Relaxed structures: amorphous Si69Ba31 oxynitride with 50% N

A learned potential made each cell by melting and quenching, and DFT then relaxed it at 0 K.

A cell of the glass, with its volume free (Ba13N28O29Si29), relaxed in r2SCAN+rVV10:
99
Lattice="11.3984 0 0 0 11.3984 0 0 0 11.3984" pbc="T T T"
Si 4.825 8.161 0.139
O 9.669 8.285 0.072
Ba 7.751 4.898 0.187
N 1.483 5.229 0.278
O 3.424 7.182 0.285
O 10.391 3.931 0.423
Si 11.215 5.383 0.371
N 6.201 7.307 0.605
Ba 11.313 10.717 0.566
Ba 6.68 0.812 0.668
Si 3.379 10.868 1.007
O 0.462 1.831 1.084
O 4.033 0.948 1.194
N 4.543 9.576 1.222
N 10.52 6.295 1.636
Si 9.949 7.899 1.65
N 6.826 3.107 1.876
Si 7.015 7.515 2.085
Ba 1.724 7.386 2.29
N 8.471 8.447 2.341
O 11.049 8.889 2.313
O 2.309 10.709 2.294
Ba 4.92 5.215 2.423
O 7.414 6.021 2.562
N 6.798 10.655 2.719
Si 5.417 9.701 2.785
Ba 2.062 2.194 3.016
O 5.85 8.129 3.125
Si 8.216 9.941 3.166
O 9.408 11.191 3.269
Si 6.842 2.815 3.467
Ba 9.395 4.778 3.462
O 2.688 5.244 3.636
Si 2.674 10.404 3.92
N 4.425 10.349 4.048
O 8.095 1.969 4.135
O 2.113 8.955 4.275
Si 9.357 0.979 4.443
O 10.621 2.061 4.483
N 6.027 3.816 4.528
O 8.285 9.388 4.736
N 2.056 0.331 4.772
N 0.421 6.306 4.885
O 5.462 1.337 4.96
Si 1.79 5.337 4.956
Ba 11.116 9.045 4.953
N 1.404 3.564 5.353
Si 5.044 11.209 5.384
Si 5.567 2.8 5.757
Si 11.186 3.022 5.772
N 9.317 0.124 5.968
N 10.191 4.362 6.068
Si 8.067 10.273 6.071
O 6.475 10.702 6.083
Si 10.857 5.915 6.203
Si 2.057 0.115 6.446
O 9.68 7.075 6.374
N 2.737 5.491 6.486
N 4.061 2.83 6.591
Si 2.637 3.72 6.588
N 3.912 11.272 6.728
N 0.657 10.651 6.903
O 6.64 2.779 7.006
N 11.138 1.983 7.145
Si 10.708 0.271 7.158
N 8.263 9.28 7.436
Si 3.91 1.398 7.652
O 0.284 6.095 7.672
Si 8.853 7.629 7.698
N 2.216 1.245 7.877
Si 1.778 5.513 7.974
N 1.836 3.802 8.128
O 7.862 6.49 8.221
Si 0.94 2.334 8.384
Ba 9.372 3.994 8.55
Si 6.453 2.409 8.615
Ba 5.369 5.883 8.619
N 10.055 11.273 8.681
Ba 5.922 10.3 8.773
N 5.027 1.533 8.908
O 7.799 1.492 8.879
N 9.931 8.28 8.889
Si 9.135 9.816 8.912
Ba 2.171 9.269 9.016
O 2.487 6.322 9.22
O 6.709 3.784 9.43
Si 8.911 0.625 9.792
N 0.321 2.451 9.881
O 4.723 8.481 9.934
N 8.158 10.503 10.125
O 10.538 6.02 10.339
Si 10.632 7.677 10.3
O 0.682 8.264 10.634
O 4.06 4.847 10.737
Ba 2.923 2.465 10.788
Si 2.795 5.851 10.871
O 2.521 10.782 11.044
N 9.407 1.523 11.101
Si 10.856 2.382 11.314

A cell of the glass, with its volume free (Ba14N30O29Si30), relaxed in r2SCAN+rVV10:
103
Lattice="11.725 0 0 0 11.725 0 0 0 11.725" pbc="T T T"
N 10.793 1.828 0.021
Si 0.011 0.411 0.072
N 11.133 10.673 0.521
O 4.711 5.904 0.571
Ba 2.029 6.276 0.622
Si 0.27 2.805 0.904
Ba 9.054 6.52 0.864
N 1.281 1.311 0.952
Si 0.715 9.762 0.993
O 7.067 4.786 1.21
N 4.111 0.298 1.423
Si 5.903 5.83 1.702
O 6.647 7.311 1.721
O 0.383 8.291 1.673
Si 2.384 0.316 1.82
N 1.848 10.468 2
Ba 8.364 2.691 2.181
N 11.418 3.37 2.378
O 11.377 6.184 2.567
O 2.982 3.874 2.966
O 2.81 6.581 2.977
Si 4.523 0.439 3.074
Si 11.392 7.758 3.068
O 9.282 4.859 3.203
Si 10.92 4.708 3.295
N 5.295 5.387 3.283
N 2.791 0.94 3.373
N 9.918 8.451 3.475
N 5.094 2.041 3.569
Si 3.578 5.322 3.563
Si 3.395 2.496 3.756
Ba 6.775 8.661 3.814
Ba 2.98 9.015 3.808
N 5.092 10.846 3.978
O 9.243 11.164 4.22
Ba 0.328 1.613 4.448
O 0.691 7.949 4.367
O 7.38 1.283 4.726
Si 9.858 9.664 4.678
N 11.418 4.77 4.904
Si 5.55 5.192 5.011
Si 5.958 2.035 5.062
N 2.778 2.596 5.336
N 3.778 5.182 5.297
Si 8.786 0.609 5.351
O 9.79 1.855 5.383
Ba 9.051 6.351 5.451
O 8.606 9.047 5.645
N 6.068 3.626 5.732
N 6.375 6.493 5.652
Si 5.174 11.015 5.676
N 11.069 9.841 5.817
Si 0.4 8.568 5.905
N 5.049 0.953 6.121
Si 2.941 4.021 6.303
Si 0.277 5.318 6.333
O 1.783 9.334 6.358
N 6.405 10.035 6.415
Si 3.48 1.565 6.594
N 4.053 10.089 6.654
Si 8.03 10.065 6.826
N 0.326 7.124 6.859
N 8.633 11.613 6.856
N 1.616 4.644 7.07
N 2.333 0.477 7.215
Si 2.541 10.537 7.246
Si 6.298 6.509 7.382
N 3.878 3.038 7.503
Ba 9.059 3.251 7.519
Si 5.516 3.676 7.473
O 10.692 5.278 7.488
Si 5.325 9.472 7.635
O 5.32 7.846 7.836
N 7.869 6.672 7.944
N 5.332 5.259 8.028
Ba 2.888 6.795 8.028
O 6.591 2.801 8.308
O 8.314 9.412 8.317
Si 11.241 6.614 8.361
Ba 10.738 10.917 8.432
O 10.194 7.778 8.782
O 2.148 9.93 8.772
Si 8.528 7.823 8.927
O 5.449 10.116 9.065
O 9.669 1.46 9.299
Ba 7.07 0.476 9.408
N 0.427 6.072 9.689
Ba 2.478 2.189 9.812
N 10.052 4.058 10.196
O 0.904 0.005 10.292
Si 2.05 10.509 10.307
Si 11.582 4.657 10.395
O 8.115 7.84 10.485
Si 9.635 2.436 10.627
Ba 6.125 3.991 10.679
O 4.831 1.639 10.797
O 3.425 11.197 10.76
Ba 5.796 8.608 11.135
O 8.132 2.397 11.259
O 1.59 9.276 11.273
N 0.925 3.959 11.498
Si 4.722 0.214 11.581
O 6.066 11.075 11.572

A cell of the glass, with its volume free (Ba13N28O29Si29), relaxed in r2SCAN+rVV10:
99
Lattice="11.3412 0 0 0 11.3412 0 0 0 11.3412" pbc="T T T"
O 8.877 3.087 0.185
O 8.078 10.928 0.173
O 3.852 1.957 0.316
Si 5.249 5.305 0.271
N 5.311 10.625 0.433
O 2.112 4.207 0.719
N 6.496 4.513 0.996
N 0.225 8.55 0.957
O 4.333 6.325 1.095
N 3.101 9.121 1.224
Si 1.562 9.134 1.898
Ba 11.337 3.614 2.151
N 10.203 6.19 2.179
Ba 8.613 0.948 2.26
Si 10.936 7.726 2.343
Ba 5.677 8.362 2.295
Si 6.91 3.98 2.534
O 1.266 10.689 2.533
Ba 3.887 0.661 2.557
O 6.496 2.383 2.678
N 8.499 4.201 3.176
N 1.176 7.991 3.23
O 9.774 8.601 3.186
O 2.45 2.868 3.278
Ba 3.231 5.391 3.251
Si 9.122 5.746 3.479
O 5.939 4.819 3.618
N 10.374 0.274 4.025
N 7.779 6.933 4.017
Si 0.604 11.112 3.997
O 1.038 5.266 4.369
O 1.812 0.777 4.574
N 5.023 7.063 4.573
Si 9.207 7.947 4.606
Si 1.967 2.438 4.746
Si 6.354 6.055 4.683
N 7.679 11.245 4.68
N 9.979 6.409 4.945
Si 1.47 8.436 4.865
O 5.307 9.772 4.994
O 0.414 2.834 5.095
O 3.041 8.809 5.067
O 0.829 9.921 5.088
Si 9.301 10.978 5.179
Ba 7.038 2.662 5.381
Si 0.217 5.97 5.535
Si 4.535 8.331 5.493
N 9.489 9.234 5.696
Si 6.563 10.568 5.72
O 2.986 2.689 5.961
O 6.506 5.207 6.072
N 0.959 7.416 6.145
N 9.348 2.855 6.519
Si 10.994 3.271 6.481
O 7.059 9.418 6.738
O 5.976 0.398 6.77
N 9.663 0.103 6.874
N 11.303 4.902 6.88
O 4.527 7.918 7.089
Ba 1.934 0.089 7.187
Si 10.026 9.799 7.263
Ba 8.504 5.872 7.371
Si 9.75 1.639 7.635
N 0.156 2.195 7.837
Ba 3.832 4.067 7.811
Si 0.801 7.993 7.82
N 0.204 9.568 7.893
O 4.193 10.263 7.895
Si 7.428 9.198 8.298
Si 5.432 11.329 8.304
O 2.353 8.241 8.428
Si 3.897 8.714 8.374
O 9.042 9.363 8.518
Si 11.247 5.239 8.618
N 7.014 7.649 8.682
N 0.062 6.88 8.84
N 4.821 1.333 9.062
O 9.032 1.809 9.127
O 1.245 4.397 9.155
N 6.627 10.449 9.202
Si 0.876 2.733 9.365
N 9.917 4.496 9.409
N 2.517 2.423 9.708
Si 6.026 7.696 9.994
N 4.453 8.464 9.979
Si 3.52 1.07 10.141
Si 9.791 2.955 10.198
O 5.971 6.122 10.388
N 2.818 10.918 10.366
Ba 10.804 10.496 10.516
N 11.261 2.232 10.639
O 4.285 4.314 10.621
Ba 2.036 6.83 10.928
Ba 6.586 2.119 10.97
Si 6.74 10.218 10.964
Si 3.04 3.329 11.125
O 6.877 8.523 11.201
Si 3.852 9.845 11.205
Ba 8.676 5.915 11.312

A cell of the glass, with its volume free (Ba13N30O28Si30), relaxed in r2SCAN+rVV10:
101
Lattice="11.4488 0 0 0 11.4488 0 0 0 11.4488" pbc="T T T"
N 5.008 2.267 0.321
N 5.102 8.705 0.3
O 11.174 2.217 0.356
Si 5.964 3.624 0.386
O 10.043 8.006 0.412
N 9.203 5.408 0.703
Ba 1.109 8.467 0.826
Ba 2.22 2.808 1.004
Si 8.406 3.995 1.005
Si 9.46 6.896 1.481
N 4.477 11.326 1.459
Si 5.365 9.815 1.6
Si 10.524 1.998 1.837
O 6.796 4.041 1.83
N 7.009 9.972 1.908
O 10.078 0.335 2.015
O 2.706 6.575 2.023
Ba 5.433 6.607 1.997
N 9.123 2.879 2.052
N 1.681 10.773 2.075
Ba 7.063 1.156 2.219
N 8.09 7.363 2.372
O 10.796 6.816 2.543
Si 3.286 10.972 2.666
N 0.425 2.056 2.986
Si 7.784 8.909 3
N 4.375 9.565 3.161
O 2.051 4.254 3.278
Si 1.172 0.402 3.356
Si 2.403 5.854 3.388
O 9.219 9.664 3.534
Si 10.012 11.089 3.552
O 10.989 4.554 3.854
N 2.811 0.596 3.96
Si 0.74 3.416 4.006
Si 11.048 6.223 4.035
O 8.958 0.705 4.262
Ba 8.252 4.697 4.257
O 1.216 6.559 4.277
O 3.728 6.015 4.402
N 6.81 8.788 4.448
N 0.022 11.074 4.377
Si 5.328 9.474 4.593
O 6.74 1.911 4.803
Ba 1.916 9.064 5.097
N 10.053 6.665 5.278
Si 8.094 1.358 5.444
Ba 4.34 1.67 5.646
N 1.124 3.067 5.571
Si 3.983 5.563 5.946
N 4.593 10.063 5.943
O 5.151 4.326 5.958
O 8.927 2.608 6.169
Ba 8.672 8.937 6.37
O 7.978 0.178 6.572
O 2.692 4.991 6.698
O 7.511 5.462 6.754
Ba 0.605 0.802 6.874
Si 1.258 4.121 6.86
N 4.996 6.53 6.933
Si 10.698 6.694 6.864
N 0.182 8.132 7.044
O 0.131 5.282 7.142
Si 5.992 5.128 7.199
N 2.857 8.111 7.413
Si 4.641 10.38 7.595
O 5.714 0.184 7.808
Si 9.069 2.659 7.833
Si 7.321 0.299 8.119
N 9.534 6.841 8.086
Si 4.296 7.624 8.091
Si 1.4 7.868 8.118
O 3.226 11.178 8.075
O 1.399 3.247 8.199
O 10.347 1.868 8.334
Si 8.267 5.832 8.283
N 7.633 1.914 8.527
N 8.733 4.157 8.632
N 5.905 4.215 8.688
N 5.074 9.079 8.695
O 8.088 10.617 8.945
Ba 3.608 2.999 9.196
N 7.038 6.457 9.297
O 0.874 10.976 9.27
Si 7.345 3.384 9.36
N 4.164 6.512 9.44
N 1.331 7.11 9.63
Si 2.431 11.105 9.618
Si 5.662 5.648 9.853
Ba 10.991 4.881 10.046
Si 2.632 6.163 10.009
O 2.995 9.695 10.293
Ba 10.231 0.298 10.409
Si 4.653 9.533 10.365
O 5.303 11.085 10.468
N 2.944 0.923 10.596
O 2.26 4.793 10.696
Ba 7.855 8.587 10.663
N 7.503 3.318 11.047
N 5.247 5.042 11.338
Si 4.432 0.728 11.406

A cell of the glass, with its volume free (Ba13N28O29Si29), relaxed in r2SCAN+rVV10:
99
Lattice="11.5381 0 0 0 11.5381 0 0 0 11.5381" pbc="T T T"
Si 7.283 4.39 0.015
Si 4.559 4.836 0.138
N 3.883 6.333 0.067
Si 4.802 7.776 0.386
Si 0.04 2.182 0.454
O 11.2 7.418 0.646
Ba 1.442 9.319 0.556
N 6.255 0.67 0.68
N 8.726 3.873 0.735
O 8.389 7.398 0.906
N 11.435 3.777 1.011
N 5.94 4.45 0.973
Ba 3.673 1.588 1.198
O 0.788 1.044 1.431
Si 9.89 7.278 1.572
Si 10.015 4.221 1.855
O 5.182 7.882 1.999
Ba 1.625 5.611 2.226
Ba 6.967 9.894 2.162
O 10.045 5.811 2.285
O 2.52 8.011 2.448
O 9.729 8.424 2.765
N 0.026 10.376 2.759
Si 0.771 0.276 2.936
O 4.267 9.963 3.03
Ba 7 2.724 3.055
Si 3.958 8.301 3.059
O 2.555 3.25 3.243
N 9.65 3.395 3.261
O 4.944 1.021 3.531
N 2.396 0.416 3.598
Si 10.744 9.313 3.736
Si 10.171 2.033 3.939
N 0.259 1.564 4.05
Si 4.002 11.304 3.963
Si 1.981 2.072 4.175
N 4.269 7.42 4.462
O 0.164 8.211 4.502
O 1.247 5.743 4.646
N 8.998 1.211 4.728
N 7.044 10.706 4.919
N 9.866 10.041 5.023
Si 8.594 11.22 5.304
O 6.263 3.9 5.434
Si 0.406 6.869 5.36
N 4.258 10.845 5.585
O 2.407 2.246 5.722
Ba 3.204 4.774 5.733
O 10.496 6.161 5.725
Si 5.236 7.386 5.738
O 7.907 6.004 5.844
Si 5.821 10.298 5.988
Ba 5.114 1.769 6.203
Si 6.697 5.04 6.481
Si 9.195 6.676 6.487
O 5.8 8.701 6.457
Ba 1.766 11.301 6.552
N 5.394 6.092 6.745
Si 9.989 9.73 6.709
O 1.145 7.277 6.77
N 9.29 8.221 7.12
N 8.926 11.082 7.127
Ba 10.06 2.308 7.263
N 11.456 9.732 7.522
O 6.149 10.946 7.527
N 7.434 1.747 7.669
N 7.422 4.402 7.952
Si 0.841 8.391 7.975
Si 7.572 0.125 8.071
O 9.34 6.116 8.146
O 2.973 4.588 8.491
O 0.479 1.003 8.581
Si 6.855 2.937 8.652
O 5.21 3.062 8.66
Si 9.701 7.717 8.74
O 2.242 8.699 8.675
O 2.971 1.912 8.899
Ba 4.185 7.014 8.936
O 11.336 7.543 9.004
Si 8.54 4.997 9.101
Si 3.685 3.365 9.285
N 9.791 3.939 9.544
Si 1.658 1.221 9.666
N 7.645 11.507 9.763
Ba 4.818 10.541 9.944
N 8.827 8.257 9.972
Ba 10.259 10.802 9.995
Ba 0.706 5.113 10.234
N 7.418 2.793 10.384
N 7.648 5.672 10.414
O 2.21 11.466 10.447
O 1.169 2.355 10.766
Si 7.152 1.065 10.925
Si 9.293 2.983 10.867
N 3.753 3.603 10.938
Si 7.711 7.408 10.908
N 6.161 8.048 10.961
N 10.119 1.588 11.29
O 3.82 9.01 11.526

A cell of the glass, with its volume free (Ba13N28O29Si29), relaxed in r2SCAN+rVV10:
99
Lattice="11.2898 0 0 0 11.2898 0 0 0 11.2898" pbc="T T T"
O 3.941 8.901 0.014
O 0.733 11.033 0.119
O 5.823 1.722 0.157
Si 4.505 10.388 0.223
N 1.069 4.891 0.301
Ba 7.848 6.301 0.264
O 10.521 7.041 0.433
Si 10.3 8.649 0.593
O 3.205 0.019 0.69
N 1.535 2.182 0.824
O 8.671 9.018 0.804
N 6.243 4.187 0.893
Si 1.649 0.559 1.203
Ba 9.788 2.945 1.15
Si 2.242 3.666 1.183
O 5.632 10.417 1.321
Si 6.211 2.613 1.511
O 0.032 8.979 1.805
N 7.547 1.899 2.242
O 9.262 5.258 2.411
Ba 4.842 6.267 2.515
O 4.914 2.423 2.562
N 1.311 0.065 2.743
N 2.671 3.953 2.803
Ba 7.46 9.99 2.813
O 7.429 7.142 2.923
Si 0.654 9.865 3.156
Ba 4.047 11.115 3.308
Ba 0.542 6.333 3.404
Si 8.475 6.041 3.573
Si 3.931 3.147 3.684
O 4.473 8.581 3.652
Si 8.211 1.995 3.768
O 9.637 2.727 3.773
O 10.466 10.098 3.856
N 1.677 8.949 4.146
O 8.463 0.444 4.364
Ba 0.731 2.255 4.399
O 7.419 5.189 4.6
N 3.015 6.563 4.612
O 9.497 6.752 4.616
Si 3.171 8.235 4.589
N 4.86 4.323 4.673
N 3.504 1.919 4.791
O 7.127 2.569 4.929
Si 9.707 10.827 5.119
O 5.695 10.615 5.237
Si 6.488 4.036 5.284
Ba 6.62 7.963 5.344
Si 3.766 5.409 5.531
O 8.838 9.621 5.83
N 10.544 0.556 6.112
O 2.522 4.532 6.18
N 3.766 8.786 6.243
Si 3.442 1.64 6.422
Si 4.875 10.116 6.546
Ba 1.257 10.318 6.782
O 3.833 0.102 6.943
Ba 7.56 0.436 6.925
O 11.226 5.162 6.942
N 4.597 6.123 6.881
N 6.565 4.148 7.018
N 1.875 2.068 7.093
Ba 9.558 7.223 7.099
Si 3.711 7.519 7.445
Si 2.624 3.558 7.486
N 4.186 2.773 7.588
N 6.131 9.681 7.579
N 2.002 7.201 7.748
Ba 10.649 2.409 7.872
Si 5.982 5.612 7.876
Si 1.017 5.718 7.962
N 7.021 6.933 7.986
Si 5.699 3.221 8.233
Si 6.291 8.376 8.606
N 1.991 4.495 8.786
O 0.321 0.265 8.925
O 6.346 1.842 8.896
N 4.59 7.947 8.889
N 5.575 4.567 9.277
N 0.203 6.509 9.348
Si 1.528 7.619 9.378
O 1.343 9.226 9.533
Ba 2.908 1.502 9.8
O 7.343 8.732 9.888
Si 0.251 10.412 10.015
O 5.058 11.071 10.098
N 7.913 0.099 10.302
Si 6.398 0.803 10.254
N 10.142 9.496 10.337
Si 2.346 5.116 10.42
N 2.609 6.831 10.42
Si 4.179 7.503 10.492
Si 8.402 9.827 10.545
O 9.768 4.74 10.553
Si 11.011 5.701 10.828
Si 5.168 4.75 10.996
N 3.496 4.127 11.21
N 5.208 6.444 11.219
